Relaxed point defects in Zn3Mg5O8 (I4/mmm)

Each is one defect in a periodic cell, named by the atoms that it adds and removes. Nearby atoms may have rearranged, and its site needn't be the most stable one. Unless it was free, the lattice is the bulk crystal's, which may come from another functional.

One interstitial Zn atom (Mg30O48Zn19, charge +1, atomic moments summing to 0.8 μB), loosely relaxed in r2SCAN:
97
Lattice="5.9844 0 -8.4563 8.9767 2.9922 4.2282 2.9922 -8.9767 -4.2282" pbc="T T T"
Mg 7.489 -7.477 -10.561
Mg 10.485 -7.511 -10.575
O 8.987 -5.992 -10.552
Mg 7.49 -4.495 -10.565
Zn 5.999 -8.968 -8.45
O 13.454 -4.474 -8.466
O 7.517 -7.464 -8.445
O 10.49 -7.471 -8.444
Zn 5.995 -5.989 -8.447
Zn 8.962 -5.984 -8.428
Zn 11.991 -5.996 -8.431
Zn 14.991 -5.984 -8.45
O 7.501 -4.466 -8.442
O 10.482 -4.477 -8.402
Zn 5.995 -2.997 -8.45
Mg 8.984 -2.992 -8.394
Zn 11.957 -3.003 -8.413
O 7.501 -1.525 -8.439
Zn 5.992 -0.006 -8.448
O 14.955 -5.971 -6.352
Mg 7.498 -4.518 -6.358
O 14.955 -2.999 -6.358
Mg 7.505 -1.468 -6.357
Mg 4.502 -7.484 -6.325
Mg 7.495 -7.454 -6.344
Mg 10.483 -7.451 -6.328
O 6.01 -5.996 -6.317
O 8.992 -5.98 -6.333
O 11.962 -5.953 -6.323
Mg 4.498 -4.501 -6.315
Mg 10.482 -4.49 -6.323
Mg 13.471 -4.469 -6.318
O 5.999 -2.99 -6.302
O 8.979 -2.995 -6.34
O 11.971 -2.994 -6.316
Mg 4.498 -1.484 -6.322
Mg 10.489 -1.493 -6.326
Mg 13.472 -1.518 -6.316
O 6.008 0.007 -6.32
O 9.002 0 -6.337
O 11.999 0.001 -6.308
Mg 10.496 1.489 -6.331
Zn 6.32 -2.99 -4.31
Zn 9.054 -3.016 -4.25
O 10.494 -1.492 -4.259
Mg 11.989 -0.002 -4.256
O 10.498 1.491 -4.251
O 4.515 -7.498 -4.215
O 7.486 -7.486 -4.216
Mg 6.039 -6.056 -4.223
Zn 2.998 -5.994 -4.221
Zn 8.996 -5.996 -4.212
Mg 11.947 -5.936 -4.212
O 4.63 -4.706 -4.213
O 7.527 -4.553 -4.226
O 10.5 -4.501 -4.215
O 13.464 -4.494 -4.213
Zn 12.007 -2.99 -4.217
O 13.473 -1.475 -4.216
O 7.538 -1.433 -4.22
O 4.636 -1.271 -4.22
Zn 9.008 0.023 -4.238
Mg 6.049 0.072 -4.224
O 13.471 1.472 -4.216
Zn 4.084 -2.982 -3.592
O 11.922 -0.005 -2.269
O 5.916 -2.988 -2.199
Mg 10.411 -1.612 -2.234
Mg 10.43 1.605 -2.219
O 6.022 -6.027 -2.108
O 8.99 -5.99 -2.095
O 11.976 -5.98 -2.121
Mg 7.494 -4.528 -2.113
Mg 10.484 -4.511 -2.095
O 8.929 -3.03 -2.122
O 11.956 -2.997 -2.113
Mg 1.514 -1.494 -2.109
Mg 7.487 -1.485 -2.114
O 3.01 0.006 -2.088
O 6.04 0.044 -2.1
O 9 0.004 -2.085
Mg 4.545 -4.67 -1.942
O 3.033 -2.989 -1.926
Mg 4.554 -1.307 -1.929
Zn 11.197 -0.011 -0.462
O 10.455 -4.479 0.004
Mg 8.924 -3.046 0.002
O 10.307 -1.645 -0.03
O 7.434 -1.543 -0.011
Zn 2.971 0.001 0.029
Zn 8.777 -0.01 0.036
O 7.473 1.536 0.017
O 10.341 1.642 -0.02
O 4.497 -1.5 0.063
Zn 5.975 0.034 0.057
O 8.984 -0.008 2.09
Mg 7.5 1.514 2.144

O in place of one Mg atom (Mg29O49Zn18, charge -2), loosely relaxed in r2SCAN:
96
Lattice="5.9844 0 -8.4563 8.9767 2.9922 4.2282 2.9922 -8.9767 -4.2282" pbc="T T T"
Mg 10.445 -7.514 -10.555
Mg 13.429 -7.464 -10.567
O 8.962 -5.995 -10.58
Mg 7.516 -7.525 -10.531
O 7.354 -7.373 -8.468
O 10.648 -7.325 -8.538
Zn 8.988 -6.125 -8.477
Zn 14.983 -5.994 -8.469
Zn 12.027 -5.93 -8.505
O 7.481 -4.459 -8.472
O 10.459 -4.453 -8.491
O 13.485 -4.468 -8.483
Zn 5.994 -2.971 -8.467
Mg 8.963 -3.016 -8.471
O 7.498 -1.521 -8.489
Mg 10.524 -7.475 -6.468
O 5.986 0.001 -6.467
Mg 7.366 -7.394 -6.407
O 8.975 -6.01 -6.383
O 14.969 -5.984 -6.355
Mg 7.478 -4.47 -6.361
Mg 10.478 -4.506 -6.404
O 5.986 -2.982 -6.351
O 8.992 -3.037 -6.421
O 11.983 -2.994 -6.373
O 14.946 -2.982 -6.416
Mg 13.478 -1.508 -6.364
O 8.98 -0.002 -6.356
O 11.991 -5.971 -6.326
O 5.946 -5.948 -6.313
Mg 4.493 -4.467 -6.333
Mg 13.479 -4.491 -6.35
Mg 4.533 -1.46 -6.304
Mg 7.455 -1.459 -6.331
Mg 10.441 -1.522 -6.342
Mg 16.454 -1.511 -6.343
O 11.975 -0.009 -6.329
O 4.497 -7.452 -4.256
Zn 8.945 -6.035 -4.279
Mg 11.972 -5.992 -4.261
O 7.468 -4.529 -4.26
O 10.481 -4.53 -4.261
Zn 9.033 -3.073 -4.297
Zn 11.974 -2.997 -4.254
Zn 14.932 -2.958 -4.26
O 7.678 -1.662 -4.314
O 10.546 -1.496 -4.26
O 13.468 -1.478 -4.252
Zn 8.869 0 -4.25
O 10.537 1.479 -4.251
O 13.448 1.461 -4.265
O 7.393 -7.424 -4.181
Zn 2.993 -6.003 -4.23
Mg 5.961 -5.955 -4.229
O 4.489 -4.516 -4.234
O 13.411 -4.497 -4.248
Zn 6.003 -2.832 -4.242
O 4.366 -1.602 -4.239
Zn 3.089 -0.005 -4.235
Mg 11.972 -0.002 -4.242
O 6.469 -0.086 -2.807
O 11.937 -5.989 -2.158
O 5.995 -5.944 -2.18
Mg 7.484 -4.491 -2.168
Mg 7.582 -1.571 -2.219
Mg 4.422 -1.531 -2.176
Mg 10.505 -1.505 -2.161
O 11.987 -0.012 -2.18
O 8.978 -5.993 -2.139
Mg 4.485 -4.498 -2.131
Mg 10.465 -4.502 -2.132
Mg 13.432 -4.485 -2.138
O 2.965 -3.015 -2.089
O 5.99 -2.972 -2.143
O 9.011 -3.025 -2.089
O 11.964 -2.999 -2.134
O 2.885 0.007 -2.144
O 9.074 -0.014 -2.147
Mg 10.502 1.491 -2.14
O 5.487 0.07 -1.726
Zn 8.981 0.001 -0.056
Zn 11.977 -5.981 -0.016
O 10.44 -4.47 -0.025
Zn 5.96 -2.97 -0.038
Mg 8.985 -3.002 -0.019
O 4.421 -1.551 0.04
O 7.505 -1.511 -0.05
O 10.463 -1.521 -0.017
Zn 3.002 0.001 -0.029
Zn 11.942 -0.036 -0.026
O 7.493 1.504 -0.044
O 10.43 1.511 -0.023
Zn 5.999 -0.015 0.13
O 8.963 -0.002 2.077
Mg 7.48 1.504 2.099
Mg 10.454 1.491 2.083

O in place of one Mg atom (Mg29O49Zn18, charge -4), relaxed in r2SCAN:
96
Lattice="5.9844 0 -8.4563 8.9767 2.9922 4.2282 2.9922 -8.9767 -4.2282" pbc="T T T"
Mg 10.424 -7.546 -10.779
O 8.974 -6.018 -10.621
Mg 7.508 -7.541 -10.515
Mg 13.145 -7.491 -10.349
O 11.464 -7.368 -9.23
O 7.155 -7.4 -8.553
Zn 9.034 -6.053 -8.534
Zn 15.029 -5.981 -8.461
O 7.536 -4.51 -8.47
O 10.438 -4.517 -8.452
Zn 6.005 -3.007 -8.472
Mg 8.974 -3.039 -8.46
O 7.494 -1.593 -8.542
O 13.467 -4.456 -8.44
Zn 12.041 -5.866 -8.348
O 9.504 -7.698 -7.793
Mg 7.783 -7.639 -6.663
O 8.954 -0.183 -6.597
O 5.989 -0.025 -6.498
Mg 4.543 -7.482 -6.383
O 5.976 -2.999 -6.372
O 8.968 -3.043 -6.391
O 14.949 -2.989 -6.408
Mg 7.469 -1.513 -6.369
Mg 13.465 -1.53 -6.354
O 11.949 -6.001 -6.279
O 14.967 -5.994 -6.328
O 5.938 -5.936 -6.335
Mg 7.482 -4.515 -6.333
Mg 10.431 -4.519 -6.313
Mg 13.492 -4.495 -6.297
O 11.965 -3.037 -6.35
Mg 4.524 -1.479 -6.312
Mg 10.41 -1.525 -6.318
Mg 16.457 -1.537 -6.349
O 11.978 -0.062 -6.303
O 8.939 -5.906 -6.14
O 4.495 -7.452 -4.334
Mg 6.028 -5.976 -4.317
O 4.466 -4.506 -4.282
O 7.458 -4.433 -4.27
Zn 3.053 -0.053 -4.252
O 13.517 1.423 -4.26
Mg 11.962 -5.991 -4.198
O 10.483 -4.512 -4.196
O 13.351 -4.516 -4.221
Zn 9.005 -2.99 -4.249
Zn 11.943 -3.012 -4.236
Zn 5.952 -2.945 -4.228
Zn 14.904 -2.946 -4.211
O 7.51 -1.671 -4.223
O 4.398 -1.61 -4.226
O 10.545 -1.558 -4.244
O 13.466 -1.488 -4.246
Mg 11.944 -0.022 -4.235
O 10.779 1.541 -4.15
O 7.435 -7.466 -4.144
Zn 8.879 -6.004 -4.149
Zn 7.97 0.131 -4.078
O 6.047 -5.77 -2.397
Mg 4.53 -4.524 -2.156
Mg 7.484 -4.47 -2.17
Mg 10.418 -1.483 -2.187
O 11.953 -0.042 -2.157
Mg 10.458 1.461 -2.178
O 11.988 -5.995 -2.129
O 9.013 -5.942 -2.113
Mg 10.475 -4.483 -2.12
O 2.988 -3.056 -2.094
O 5.979 -3 -2.099
O 8.971 -2.994 -2.059
O 11.95 -3 -2.117
Mg 4.515 -1.536 -2.123
Mg 13.443 -1.489 -2.118
O 3.011 -0.045 -2.136
O 8.916 -0.005 -2.094
Mg 7.419 -1.52 -2.04
Mg 7.39 1.495 -1.887
O 5.949 -0.185 -1.738
Zn 3.055 -0.022 -0.09
O 10.44 -4.471 -0.014
Zn 5.98 -2.975 0.003
Mg 8.983 -3.012 0.008
Zn 11.97 -2.997 -0.049
O 4.449 -1.653 0.022
O 10.454 -1.521 -0.019
Zn 8.94 -0.024 0
Zn 11.942 -0.038 -0.02
O 10.435 1.5 -0.01
O 7.549 -1.577 0.054
O 7.531 1.522 0.105
Zn 5.86 0.003 0.162
O 8.985 -0.037 2.096
Mg 7.441 1.486 2.137
Mg 10.484 1.451 2.088
Zn 9.003 2.944 4.175

O in place of one Mg atom (Mg29O49Zn18, charge -1, atomic moments summing to 0.9 μB), loosely relaxed in r2SCAN:
96
Lattice="5.9844 0 -8.4563 8.9767 2.9922 4.2282 2.9922 -8.9767 -4.2282" pbc="T T T"
Mg 10.437 -7.521 -10.561
O 8.968 -6 -10.568
Mg 7.516 -7.525 -10.526
O 7.35 -7.372 -8.461
O 10.64 -7.33 -8.503
Zn 8.957 -6.101 -8.47
Zn 14.988 -5.99 -8.462
Zn 12.033 -5.923 -8.501
O 7.479 -4.459 -8.462
O 10.465 -4.465 -8.481
O 13.475 -4.47 -8.487
Mg 8.958 -3.013 -8.467
O 7.497 -1.524 -8.484
O 5.989 -0.002 -6.466
Mg 7.366 -7.413 -6.405
Mg 10.57 -7.427 -6.42
O 8.983 -6.018 -6.377
O 14.968 -5.983 -6.353
Mg 7.469 -4.477 -6.359
Mg 10.483 -4.495 -6.393
O 8.989 -3.018 -6.398
O 11.975 -2.984 -6.37
O 14.943 -2.976 -6.412
Mg 10.448 -1.511 -6.351
Mg 13.472 -1.502 -6.364
O 8.976 -0.003 -6.351
O 5.949 -5.956 -6.311
O 12 -5.958 -6.331
Mg 4.488 -4.472 -6.335
Mg 13.486 -4.482 -6.345
O 5.985 -2.984 -6.342
Mg 4.531 -1.46 -6.295
Mg 7.445 -1.46 -6.333
Mg 16.451 -1.515 -6.341
O 11.965 -0.007 -6.331
O 4.503 -7.457 -4.253
Zn 8.957 -6.022 -4.271
Mg 11.983 -5.985 -4.252
O 7.473 -4.525 -4.254
O 10.479 -4.517 -4.258
Zn 9.035 -3.071 -4.284
Zn 14.927 -2.961 -4.257
O 7.656 -1.656 -4.279
O 10.519 -1.492 -4.257
O 13.462 -1.479 -4.25
Zn 8.928 -0.003 -4.254
O 13.443 1.466 -4.261
O 7.435 -7.463 -4.226
Zn 2.99 -6.007 -4.225
Mg 5.965 -5.969 -4.235
O 4.49 -4.523 -4.228
O 13.415 -4.495 -4.244
Zn 11.979 -2.992 -4.245
Zn 5.97 -2.885 -4.24
O 4.365 -1.613 -4.228
Zn 3.088 -0.007 -4.236
Mg 11.976 0.002 -4.235
Zn 14.963 0.021 -4.234
O 10.515 1.487 -4.249
O 6.481 -0.01 -3.023
O 5.995 -5.966 -2.166
O 11.936 -5.991 -2.157
Mg 7.488 -4.49 -2.162
Mg 4.379 -1.563 -2.174
Mg 7.579 -1.56 -2.195
O 11.976 -0.013 -2.172
Mg 7.454 -7.472 -2.119
O 8.975 -5.997 -2.14
Mg 4.477 -4.508 -2.129
Mg 10.468 -4.501 -2.126
Mg 13.436 -4.489 -2.136
O 2.957 -3.026 -2.082
O 5.991 -2.963 -2.141
O 9.006 -3.02 -2.097
O 11.962 -2.999 -2.128
Mg 10.501 -1.503 -2.149
O 2.91 -0.001 -2.135
O 9.036 -0.007 -2.138
Mg 10.51 1.495 -2.129
O 5.605 0.009 -1.877
O 7.493 -1.5 -0.061
O 7.486 1.5 -0.054
Zn 11.969 -5.985 -0.016
O 10.443 -4.469 -0.026
Zn 5.967 -2.969 -0.033
Mg 8.986 -3.003 -0.013
O 4.445 -1.522 -0.001
O 10.46 -1.519 -0.018
Zn 2.974 -0.003 -0.022
Zn 8.985 0.001 -0.032
Zn 11.934 -0.04 -0.027
O 10.429 1.51 -0.019
Zn 5.989 -0.006 0.103
O 8.959 -0.002 2.082
Mg 7.477 1.499 2.102
Mg 10.447 1.491 2.088

O in place of one Mg atom (Mg29O49Zn18, charge -3, atomic moments summing to 0.9 μB), loosely relaxed in r2SCAN:
96
Lattice="5.9844 0 -8.4563 8.9767 2.9922 4.2282 2.9922 -8.9767 -4.2282" pbc="T T T"
Mg 10.404 -7.568 -10.718
O 8.961 -6.032 -10.579
Mg 7.504 -7.543 -10.499
Mg 13.281 -7.439 -10.458
Mg 7.484 -4.531 -10.549
O 11.222 -7.249 -9.052
O 7.238 -7.379 -8.468
Zn 9.037 -6.206 -8.464
Zn 15.013 -5.998 -8.455
O 7.48 -4.481 -8.46
O 10.423 -4.515 -8.451
Zn 5.994 -2.999 -8.46
Mg 8.962 -3.048 -8.463
O 7.496 -1.56 -8.509
Zn 12.093 -5.802 -8.362
O 13.486 -4.431 -8.444
O 8.967 -0.109 -6.47
O 5.968 -0.031 -6.522
Mg 7.541 -7.563 -6.427
Mg 7.477 -4.512 -6.359
O 5.967 -3.005 -6.356
O 8.969 -3.041 -6.395
O 14.945 -2.986 -6.388
Mg 13.46 -1.516 -6.352
O 5.949 -5.973 -6.319
O 8.949 -5.981 -6.275
O 11.956 -5.994 -6.296
O 14.958 -5.986 -6.326
Mg 10.436 -4.523 -6.349
Mg 13.49 -4.478 -6.291
O 11.957 -3.016 -6.346
Mg 4.519 -1.477 -6.298
Mg 7.442 -1.496 -6.324
Mg 10.419 -1.525 -6.333
O 11.956 -0.032 -6.319
O 4.49 -7.461 -4.3
Mg 5.995 -5.964 -4.282
O 4.467 -4.519 -4.261
O 7.473 -4.483 -4.287
Zn 8.993 -3.028 -4.26
O 13.481 1.426 -4.261
O 7.42 -7.467 -4.209
Zn 8.912 -6.016 -4.204
Mg 11.96 -5.995 -4.224
O 10.47 -4.511 -4.223
O 13.375 -4.513 -4.221
Zn 11.939 -3.004 -4.237
Zn 14.916 -2.952 -4.213
Zn 5.968 -2.917 -4.234
O 7.568 -1.654 -4.239
O 4.381 -1.614 -4.224
O 10.488 -1.488 -4.24
O 13.435 -1.498 -4.24
Zn 3.08 -0.03 -4.232
Zn 8.669 -0.008 -4.199
Mg 11.951 -0.008 -4.228
O 10.683 1.519 -4.185
O 6.687 0.989 -3.739
O 6.071 -5.819 -2.337
Mg 7.487 -4.452 -2.178
O 8.987 -5.971 -2.124
O 11.959 -5.995 -2.137
Mg 4.515 -4.543 -2.125
Mg 10.458 -4.489 -2.12
Mg 13.475 -4.496 -2.142
O 2.978 -3.044 -2.088
O 5.973 -2.988 -2.113
O 8.977 -2.997 -2.077
O 11.945 -3 -2.127
Mg 4.497 -1.512 -2.14
Mg 7.389 -1.457 -2.149
Mg 10.439 -1.498 -2.149
Mg 13.444 -1.493 -2.108
O 2.97 -0.036 -2.122
O 8.955 -0.012 -2.108
O 11.957 -0.033 -2.149
Mg 10.473 1.476 -2.144
Mg 7.395 1.428 -1.991
O 5.895 -0.096 -1.798
O 10.428 -4.473 -0.02
Zn 5.97 -2.961 -0.016
Mg 8.972 -2.993 -0.002
Zn 11.959 -3.009 -0.017
O 4.435 -1.613 0.025
O 7.519 -1.537 0.029
O 10.453 -1.523 -0.005
Zn 3.008 -0.04 -0.034
Zn 8.949 -0.016 -0.001
Zn 11.942 -0.041 -0.001
O 10.429 1.5 -0.007
Zn 5.896 -0.018 0.122
O 7.505 1.522 0.056
O 8.966 -0.022 2.099
Mg 7.447 1.484 2.118
Mg 10.473 1.458 2.095
Zn 8.977 2.95 4.173

O in place of one Zn atom (Mg30O49Zn17, charge +2), relaxed in r2SCAN:
96
Lattice="5.9844 0 -8.4563 8.9767 2.9922 4.2282 2.9922 -8.9767 -4.2282" pbc="T T T"
Mg 7.501 -7.458 -10.574
Mg 10.461 -7.474 -10.581
Mg 13.462 -7.477 -10.563
O 8.977 -5.99 -10.394
O 10.458 -7.501 -8.451
Zn 11.97 -5.99 -8.458
Zn 14.936 -6.001 -8.461
O 13.502 -4.462 -8.459
Mg 8.965 -3.007 -8.455
O 7.489 -1.53 -8.455
O 7.482 -7.505 -8.444
Zn 8.967 -5.987 -8.402
O 7.486 -4.479 -8.441
O 10.472 -4.46 -8.441
O 8.972 -5.986 -6.367
O 14.977 -5.968 -6.367
Mg 13.486 -4.489 -6.353
O 8.97 -2.996 -6.361
O 14.971 -2.982 -6.377
Mg 7.466 -7.495 -6.337
O 5.969 -5.994 -6.315
O 11.971 -5.98 -6.329
Mg 7.454 -4.486 -6.331
Mg 10.471 -4.488 -6.342
O 5.964 -3.007 -6.321
O 11.967 -2.989 -6.321
Mg 7.471 -1.5 -6.335
Mg 10.465 -1.492 -6.335
Mg 13.475 -1.481 -6.347
O 5.985 0.007 -6.33
O 8.978 -0.004 -6.339
O 11.967 0.006 -6.325
Zn 11.975 -2.989 -4.285
Zn 3.001 -8.949 -4.234
O 4.615 -7.588 -4.223
O 7.487 -7.462 -4.227
Mg 5.956 -6.004 -4.226
Zn 8.967 -5.976 -4.219
Mg 11.977 -5.97 -4.233
O 4.429 -4.573 -4.225
O 7.44 -4.514 -4.224
O 10.469 -4.516 -4.243
O 13.454 -4.497 -4.242
Zn 6.002 -2.978 -4.226
Zn 8.971 -2.987 -4.232
Zn 14.959 -2.992 -4.232
O 4.496 -1.505 -4.23
O 7.465 -1.484 -4.226
O 10.482 -1.476 -4.233
O 13.458 -1.471 -4.24
Mg 5.98 -0.01 -4.23
Zn 8.974 0 -4.229
Mg 11.968 0.011 -4.227
Zn 14.955 0.005 -4.226
O 10.483 1.483 -4.231
O 13.452 1.507 -4.227
O 11.962 -2.987 -2.292
O 5.975 -5.988 -2.135
O 8.99 -5.967 -2.106
O 11.967 -5.966 -2.134
Mg 1.505 -4.499 -2.128
Mg 4.462 -4.516 -2.116
Mg 7.479 -4.487 -2.113
Mg 10.491 -4.459 -2.115
Mg 13.45 -4.478 -2.1
O 2.985 -3.008 -2.098
O 5.967 -3.01 -2.124
O 8.983 -2.985 -2.099
Mg 4.482 -1.511 -2.128
Mg 7.476 -1.499 -2.122
Mg 10.482 -1.5 -2.103
Mg 13.439 -1.517 -2.109
O 2.993 -0.013 -2.108
O 5.98 -0.005 -2.133
O 8.969 0.004 -2.12
O 11.964 -0.005 -2.128
Mg 7.482 1.492 -2.121
Mg 10.477 1.499 -2.122
Mg 13.462 1.496 -2.115
O 10.53 -4.401 -0.004
Zn 5.989 -3 -0.012
Mg 8.998 -2.97 -0.008
O 11.961 -2.996 0
O 4.45 -1.499 0.004
O 7.468 -1.513 -0.001
O 10.339 -1.388 -0.006
Zn 3.02 -0.042 -0.002
Zn 5.982 0.001 -0.001
Zn 8.943 0.044 0
Zn 11.959 -0.031 0.003
O 7.514 1.5 -0.004
O 10.461 1.529 -0.002
Zn 11.97 2.988 -0.005
O 8.973 0.013 2.105
Mg 7.483 1.51 2.128
Mg 10.469 1.499 2.114

O in place of one Zn atom (Mg30O49Zn17, charge -2), loosely relaxed in r2SCAN:
96
Lattice="5.9844 0 -8.4563 8.9767 2.9922 4.2282 2.9922 -8.9767 -4.2282" pbc="T T T"
Mg 10.588 -7.607 -10.646
O 8.704 -5.626 -10.179
O 7.495 -7.491 -8.473
O 10.463 -7.498 -8.5
Zn 11.956 -5.969 -8.491
Zn 14.938 -6.002 -8.475
O 13.444 -4.466 -8.474
Mg 8.957 -3.021 -8.488
O 7.497 -1.533 -8.479
O 10.472 -4.459 -8.44
O 7.434 -4.429 -8.407
Zn 8.983 -6.009 -8.317
Mg 16.521 -4.426 -6.455
O 14.956 -5.982 -6.353
Mg 13.482 -4.481 -6.367
O 5.98 -2.982 -6.36
O 8.977 -3.001 -6.37
O 14.929 -2.968 -6.401
Mg 7.474 -1.523 -6.379
Mg 13.438 -1.489 -6.36
Mg 7.451 -7.493 -6.349
O 5.985 -5.985 -6.329
O 8.978 -5.99 -6.335
O 11.962 -5.983 -6.343
Mg 7.443 -4.477 -6.33
Mg 10.481 -4.475 -6.341
O 11.958 -2.987 -6.338
Mg 10.47 -1.509 -6.348
O 6.003 -0.036 -6.332
O 9.016 -0.045 -6.328
O 11.961 -0.004 -6.332
O 4.664 -7.641 -4.317
O 7.504 -7.476 -4.25
O 10.476 -4.514 -4.253
O 13.467 -4.498 -4.265
O 4.596 -4.387 -4.261
Zn 14.977 -2.976 -4.257
O 4.504 -1.46 -4.256
O 13.451 -1.471 -4.254
Mg 5.973 0.004 -4.265
Mg 5.879 -5.997 -4.242
Zn 8.966 -5.979 -4.227
Mg 11.975 -5.966 -4.246
O 7.484 -4.509 -4.238
Zn 5.984 -2.977 -4.25
Zn 8.984 -2.999 -4.226
Zn 11.985 -2.988 -4.226
O 7.459 -1.492 -4.242
O 10.474 -1.479 -4.24
Zn 8.986 -0.022 -4.227
Mg 11.97 -0.009 -4.233
Zn 14.94 0.037 -4.219
O 10.485 1.486 -4.244
O 13.44 1.47 -4.24
O 3.302 -6.369 -2.883
O 6.004 -6.005 -2.151
O 8.967 -6.004 -2.159
O 11.965 -5.974 -2.17
Mg 4.424 -4.54 -2.215
O 11.968 -2.992 -2.232
Mg 4.482 -1.513 -2.167
O 3.016 -0.009 -2.181
O 5.989 0.004 -2.165
O 8.958 0.01 -2.159
O 11.957 0.004 -2.155
Mg 7.475 -4.496 -2.133
Mg 10.509 -4.45 -2.081
Mg 13.438 -4.451 -2.108
O 5.98 -2.992 -2.119
O 8.968 -2.988 -2.104
O 2.972 -2.941 -2.12
Mg 7.477 -1.504 -2.125
Mg 10.513 -1.536 -2.068
Mg 13.427 -1.529 -2.08
Mg 7.489 1.488 -2.127
Mg 10.478 1.494 -2.118
Mg 13.465 1.502 -2.13
O 10.328 -4.589 -0.052
Zn 3.03 -0.064 -0.062
Zn 11.974 -5.824 -0.017
Zn 5.98 -3.003 -0.032
Mg 9.04 -2.993 -0.02
O 4.469 -1.518 -0.018
O 7.455 -1.505 -0.017
O 10.344 -1.398 -0.011
Zn 11.965 -0.12 -0.017
Zn 5.986 0.004 -0.019
Zn 8.961 0.039 -0.037
O 7.501 1.51 -0.027
O 10.447 1.536 -0.027
Zn 11.977 2.987 -0.039
Mg 10.342 -1.364 2.045
O 8.929 0.049 2.106
Mg 4.507 1.488 2.084
Mg 7.482 1.519 2.117
Mg 10.473 1.54 2.092

O in place of one Zn atom (Mg30O49Zn17, charge -4), relaxed in r2SCAN:
96
Lattice="5.9844 0 -8.4563 8.9767 2.9922 4.2282 2.9922 -8.9767 -4.2282" pbc="T T T"
Mg 10.251 -7.341 -11.107
O 8.95 -5.914 -10.455
Zn 14.792 -6.1 -8.465
Zn 8.95 -6.008 -8.476
Zn 11.861 -5.988 -8.523
O 7.464 -4.443 -8.456
O 10.389 -4.436 -8.459
Mg 8.946 -3.025 -8.474
O 7.508 -1.551 -8.465
O 7.48 -7.482 -8.422
O 10.468 -7.485 -8.396
O 13.193 -4.438 -8.446
Mg 16.543 -4.416 -6.646
O 8.987 -5.947 -6.391
Mg 7.505 -4.455 -6.363
Mg 10.478 -4.481 -6.373
Mg 13.486 -4.494 -6.389
O 5.994 -2.957 -6.363
O 8.971 -2.976 -6.385
Mg 7.448 -7.46 -6.298
Mg 10.469 -7.449 -6.339
O 11.96 -5.984 -6.318
O 14.919 -6.044 -6.291
O 6.019 -5.899 -6.33
Mg 4.464 -4.503 -6.306
O 11.943 -2.955 -6.316
O 14.903 -2.91 -6.339
Mg 7.495 -1.467 -6.313
Mg 10.475 -1.508 -6.303
Mg 13.44 -1.469 -6.305
O 9.026 -0.069 -6.308
O 5.975 -0.032 -6.283
O 11.965 -0.003 -6.298
Mg 4.349 -7.384 -5.879
O 3.043 -7.398 -4.282
O 7.81 -7.4 -4.26
O 10.491 -4.494 -4.323
O 13.463 -4.486 -4.307
Zn 8.932 0.027 -4.266
Mg 5.977 0.067 -4.261
O 5.362 -7.478 -4.225
Zn 9.094 -5.909 -4.177
Mg 12.005 -5.923 -4.211
Zn 14.959 -5.944 -4.23
Mg 6.122 -5.795 -4.232
O 4.602 -4.399 -4.235
O 7.542 -4.414 -4.225
Zn 2.994 -3.107 -4.232
Zn 9.044 -2.992 -4.171
Zn 11.985 -3.038 -4.202
Zn 14.946 -3.032 -4.217
Zn 5.995 -2.936 -4.235
O 4.513 -1.465 -4.236
O 7.456 -1.466 -4.228
O 10.459 -1.465 -4.219
O 13.434 -1.454 -4.225
Zn 14.941 -0.063 -4.228
Mg 11.942 -0.028 -4.217
O 10.466 1.449 -4.232
O 13.42 1.43 -4.218
Zn 14.928 2.728 -4.218
Mg 7.41 -7.478 -2.21
O 11.971 -6.031 -2.194
Mg 4.457 -4.495 -2.163
O 11.967 -2.916 -2.241
Mg 4.496 -1.492 -2.175
O 3.033 -0.051 -2.161
O 5.993 0.007 -2.166
O 8.949 -6.012 -2.113
O 6.001 -5.902 -2.149
O 2.983 -2.982 -2.099
O 5.982 -2.938 -2.124
O 8.945 -2.92 -2.066
Mg 7.471 -1.452 -2.141
Mg 10.488 -1.509 -2.073
O 8.969 0.019 -2.137
O 11.956 0.006 -2.135
Mg 10.448 1.498 -2.087
Mg 13.433 1.51 -2.072
Mg 7.527 -4.457 -2.047
Mg 10.676 -4.368 -1.58
Zn 5.909 -2.977 -0.012
Mg 8.859 -2.842 0.025
O 4.473 -1.541 -0.011
O 7.42 -1.452 0.009
O 10.353 -1.414 0.004
Zn 3.105 -0.164 -0.014
Zn 6.046 0.044 -0.008
Zn 9.001 0.053 0.003
O 7.598 1.518 -0.016
O 10.481 1.516 -0.006
O 9.701 -4.498 0.084
Mg 10.476 -1.516 2.075
O 8.958 0.028 2.138
Mg 7.461 1.531 2.092
Mg 10.483 1.52 2.065
